Relaxed surfaces of Ca2H2Te (P-3m1)

Miller indices refer to the conventional cell with roughly a = 4.2 Å, c = 6.8 Å. A slab's termination, or an adsorbate's site, needn't be the most stable one. Unless it was free, the lattice is the bulk crystal's, which may come from another functional.

A (01-11) slab (10 Ca, 10 H and 5 Te atoms), relaxed in r2SCAN:
25
Lattice="4.2262 0 0 -2.1131 7.8053 0 0 0 29.7443" pbc="T T F"
H 2.113 4.394 7.895
Te 0 0.035 8.114
Ca 0 5.533 8.344
Ca 2.113 2.282 8.716
H 0 3.505 9.434
H 0 6.012 10.672
Ca 2.113 7.255 11.302
Te 2.113 1.68 11.681
Ca 0 3.991 11.811
H 2.113 5.249 12.449
H 2.113 7.749 13.999
Ca 2.113 1.131 14.722
Te 0 3.432 14.872
Ca 2.113 5.734 15.023
H 0 6.921 15.745
H 2.113 1.616 17.295
Ca 0 2.874 17.934
Te 2.113 5.185 18.063
Ca 0 7.415 18.442
H 0 0.853 19.073
H 0 3.36 20.31
Ca 2.113 4.583 21.029
Ca 0 1.332 21.4
Te 0 6.83 21.63
H 2.113 2.471 21.849
